Relaxed point defects in P4ZnBe (P21/c)

Each is one defect in a periodic cell, named by the atoms that it adds and removes. Nearby atoms may have rearranged, and its site needn't be the most stable one. Unless it was free, the lattice is the bulk crystal's, which may come from another functional.

One interstitial Zn atom (Be16P64Zn17, charge +2), relaxed in r2SCAN:
97
Lattice="7.0467 -6.9341 7.1752 7.0467 6.9341 7.1752 -10.1776 -6.9341 7.1793" pbc="T T T"
P 0.088 -1.732 2.843
P 1.196 0.127 3.135
P -2.801 -3.383 4.098
Be -1.402 -1.768 4.399
P 2.031 0.386 5.144
Zn 2.187 -4.129 5.196
P -4.363 -3.108 5.614
P 4.218 -3.085 5.63
Zn 4.064 -0.666 5.584
P 4.229 3.833 5.643
Be -0.928 -5.239 6.37
P -0.655 -1.73 6.422
P 0.442 -3.592 6.71
P 0.483 0.103 6.664
P 5.023 -3.356 7.648
P -3.523 -3.349 7.619
P -3.589 -7.018 7.678
P 4.994 -7.042 7.707
P 4.986 -0.103 7.702
P 5.053 3.579 7.656
P -2.428 -5.209 7.929
P 6.136 -5.21 7.925
P 6.151 1.715 7.928
Be -2.152 -1.696 7.975
Be 6.392 -1.711 7.973
Be 6.423 5.236 7.979
P 1.26 -3.855 8.725
Zn -7.23 -6.495 8.782
Zn 1.415 -6.268 8.782
Zn 1.41 0.672 8.779
P -5.103 -7.257 9.229
P 3.445 -7.326 9.224
Zn -5.185 -2.957 9.203
Zn 3.284 -2.799 9.172
P 3.44 -0.38 9.225
Zn 3.3 4.12 9.17
Be 6.922 1.755 9.933
P -1.45 -8.673 10.012
Be -1.717 -5.167 9.973
Be 6.844 -5.184 9.964
P 7.069 -1.768 10.035
P -1.445 -1.74 10.018
P -0.295 -3.569 10.238
P -0.343 -6.819 10.307
P 8.24 -3.577 10.285
P 8.316 0.032 10.28
P -0.346 0.125 10.288
P 8.301 3.392 10.263
P 4.266 -7.06 11.237
P 4.255 -0.112 11.241
P -4.41 -10.302 11.295
P -4.348 -7.038 11.265
P -4.362 -3.382 11.347
P 4.196 -3.373 11.29
Be -2.983 -8.694 11.526
P -3.199 -5.211 11.548
P 5.356 -5.194 11.526
P 5.403 1.722 11.508
Be -2.951 -1.76 11.563
Be 5.598 -1.768 11.6
Zn 0.638 -11.069 12.342
P 0.498 -6.56 12.321
P 0.467 0.386 12.304
P 9.104 0.366 12.314
Zn 0.624 -4.118 12.356
Zn 9.232 -4.134 12.386
Zn 2.528 -7.626 12.73
P 2.653 -3.079 12.812
Zn 2.507 -0.656 12.75
Zn 11.124 -0.69 12.781
Be -2.538 -12.177 13.557
P -2.302 -8.68 13.566
Be -2.485 -5.242 13.612
Be 6.104 -5.232 13.553
P -2.255 -1.71 13.6
P 6.383 -1.728 13.605
P -1.164 -10.52 13.825
P -1.092 0.115 13.815
P 7.541 0.093 13.826
P -1.038 -6.906 13.863
P -1.133 -3.556 13.862
P 7.482 -3.586 13.89
P 3.471 -7.027 14.837
P 3.487 -3.337 14.817
P 4.597 -5.192 15.104
Be 4.878 -1.69 15.15
P -0.41 -10.595 15.888
Zn -0.311 -8.207 15.937
P 8.305 -3.845 15.903
P -0.334 -3.601 15.896
Zn 0.159 -5.814 15.994
P 1.974 -7.255 16.412
Zn 1.795 -2.731 16.352
Be 5.32 -5.162 17.141
P 6.749 -3.564 17.414
P 2.705 -7.046 18.459
P 3.808 -5.182 18.689

Be in place of one Zn atom (Be17P64Zn15, charge -1, atomic moments summing to 0.3 μB), relaxed in r2SCAN:
96
Lattice="7.0467 -6.9341 7.1752 7.0467 6.9341 7.1752 -10.1776 -6.9341 7.1793" pbc="T T T"
P 0.121 -1.725 2.831
P 1.306 0.129 3.036
P -2.831 -3.36 4.107
Be -1.391 -1.762 4.382
P 2.051 0.401 5.1
Zn 2.171 -4.126 5.182
P -4.384 -3.083 5.63
P 4.217 -3.09 5.627
Zn 4.068 -0.664 5.575
P 4.221 3.85 5.633
Be -0.966 -5.241 6.38
P -0.684 -1.726 6.43
P 0.492 0.098 6.622
P 0.418 -3.589 6.709
P -3.572 -3.34 7.65
P 5.041 -3.346 7.645
P 5.04 3.589 7.649
P -3.68 -7.019 7.702
P 4.996 -7.029 7.695
P 4.988 -0.1 7.694
P -2.484 -5.212 7.925
P 6.154 -5.201 7.929
P 6.142 1.726 7.926
Be -2.191 -1.695 7.983
Be 6.42 -1.691 7.971
Be 6.423 5.233 7.979
P 1.239 -3.847 8.727
Be -7.237 -6.274 8.774
Zn 1.394 -6.276 8.777
Zn 1.39 0.673 8.775
P 3.447 -7.311 9.219
P -5.282 -7.246 9.192
Zn -5.338 -2.865 9.173
Zn 3.29 -2.807 9.166
P 3.433 -0.377 9.217
Zn 3.287 4.124 9.162
P -1.481 -8.668 10.014
Be -1.751 -5.167 9.963
Be 6.914 -5.171 9.957
P -1.471 -1.737 10.028
P 7.149 -1.748 10.006
Be 6.869 1.768 9.964
P -0.319 -3.566 10.246
P 8.343 -3.58 10.232
P 8.294 3.367 10.238
P -0.365 -6.813 10.288
P -0.353 0.123 10.326
P 8.247 0.115 10.286
P 4.26 -7.051 11.241
P -4.404 -7.042 11.205
P 4.255 -0.121 11.233
P -4.41 -10.302 11.284
P -4.393 -3.357 11.3
P 4.219 -3.374 11.283
P -3.264 -5.199 11.509
P 5.384 -5.199 11.508
P 5.361 1.742 11.514
Be -2.998 -8.685 11.555
Be -2.964 -1.76 11.588
Be 5.645 -1.766 11.557
P 0.446 -6.555 12.318
P 0.47 0.4 12.344
P 9.065 0.379 12.306
Zn 0.615 -11.056 12.375
Zn 0.607 -4.125 12.369
Zn 9.227 -4.124 12.358
Zn 2.503 -0.666 12.744
Zn 2.498 -7.596 12.753
P 2.661 -3.095 12.804
Zn 11.111 -0.664 12.75
Be -2.534 -5.24 13.548
Be -2.49 -12.172 13.577
P -2.267 -8.658 13.595
Be 6.093 -5.239 13.555
P -2.232 -1.71 13.63
P 6.342 -1.718 13.607
P -1.114 -6.836 13.833
P 7.509 0.099 13.833
P -1.112 -10.527 13.907
P -1.152 -3.586 13.88
P 7.466 -3.577 13.878
P -1.039 0.109 13.942
P 3.461 -3.342 14.832
P 3.419 -7.036 14.878
P 4.575 -5.206 15.112
Be 4.825 -1.676 15.157
P -0.271 -10.968 15.917
P -0.328 -3.858 15.896
P 8.283 -3.844 15.898
Zn -0.172 -6.283 15.95
Zn 1.696 -2.768 16.339
P 1.864 -7.342 16.397
Be 5.309 -5.164 17.154
P 6.733 -3.556 17.429
P 2.688 -7.056 18.417
P 3.8 -5.196 18.703

Be in place of one Zn atom (Be17P64Zn15, charge -2), relaxed in r2SCAN:
96
Lattice="7.0467 -6.9341 7.1752 7.0467 6.9341 7.1752 -10.1776 -6.9341 7.1793" pbc="T T T"
P 0.096 -1.738 2.849
P 1.318 0.117 3.037
P -2.846 -3.364 4.108
Be -1.407 -1.772 4.395
P 2.046 0.393 5.093
Zn 2.163 -4.132 5.18
P -4.401 -3.086 5.633
P 4.206 -3.088 5.619
Zn 4.058 -0.674 5.562
P 4.218 3.838 5.636
Be -0.976 -5.247 6.378
P -0.693 -1.736 6.442
P 0.5 0.085 6.624
P 0.407 -3.6 6.711
P 5.038 -3.356 7.639
P -3.586 -3.335 7.649
P -3.702 -7.02 7.696
P 4.993 -7.032 7.699
P 4.971 -0.101 7.682
P 5.033 3.584 7.655
P -2.497 -5.212 7.918
P 6.16 -5.207 7.933
P 6.132 1.72 7.919
Be -2.203 -1.7 7.991
Be 6.403 -1.69 7.961
Be 6.41 5.224 7.992
P 1.232 -3.855 8.728
Be -7.235 -6.272 8.788
Zn 1.384 -6.287 8.769
Zn 1.383 0.677 8.783
P 3.437 -7.322 9.218
P -5.294 -7.241 9.19
Zn -5.348 -2.868 9.182
Zn 3.287 -2.813 9.162
P 3.423 -0.381 9.217
Zn 3.272 4.107 9.159
P -1.497 -8.666 10.01
Be -1.761 -5.17 9.958
Be 6.925 -5.183 9.962
P 7.124 -1.752 10.002
P -1.486 -1.745 10.038
Be 6.853 1.76 9.961
P 8.348 -3.588 10.239
P 8.268 3.355 10.24
P -0.379 -6.816 10.284
P -0.332 -3.574 10.253
P -0.359 0.119 10.327
P 8.228 0.103 10.283
P 4.251 -7.054 11.245
P -4.423 -7.041 11.195
P 4.239 -0.123 11.234
P -4.421 -10.304 11.275
P 4.217 -3.381 11.28
P -4.393 -3.349 11.301
Be -3.017 -8.683 11.543
P -3.274 -5.198 11.503
P 5.387 -5.208 11.507
P 5.352 1.738 11.509
Be -2.973 -1.76 11.596
Be 5.631 -1.763 11.554
P 0.435 -6.556 12.321
P 0.47 0.402 12.333
P 9.061 0.372 12.301
Zn 0.605 -11.065 12.379
Zn 0.595 -4.124 12.382
Zn 9.237 -4.145 12.359
Zn 2.491 -0.675 12.739
Zn 11.105 -0.673 12.748
Zn 2.484 -7.6 12.762
P 2.653 -3.098 12.806
Be -2.546 -5.248 13.543
Be -2.473 -12.175 13.589
P -2.296 -8.659 13.58
Be 6.099 -5.248 13.557
P -2.252 -1.717 13.642
P 6.316 -1.716 13.608
P -1.134 -6.847 13.826
P 7.492 0.092 13.826
P -1.108 -10.519 13.927
P -1.174 -3.592 13.885
P 7.464 -3.577 13.866
P -1.028 0.089 13.948
P 3.457 -3.345 14.833
P 3.417 -7.036 14.882
P 4.584 -5.213 15.113
Be 4.808 -1.669 15.153
P -0.259 -11.001 15.944
Zn -0.185 -6.289 15.942
P -0.34 -3.862 15.896
P 8.266 -3.851 15.892
Zn 1.682 -2.762 16.325
P 1.852 -7.342 16.396
Be 5.307 -5.167 17.158
P 6.72 -3.556 17.44
P 2.685 -7.05 18.419
P 3.808 -5.193 18.712
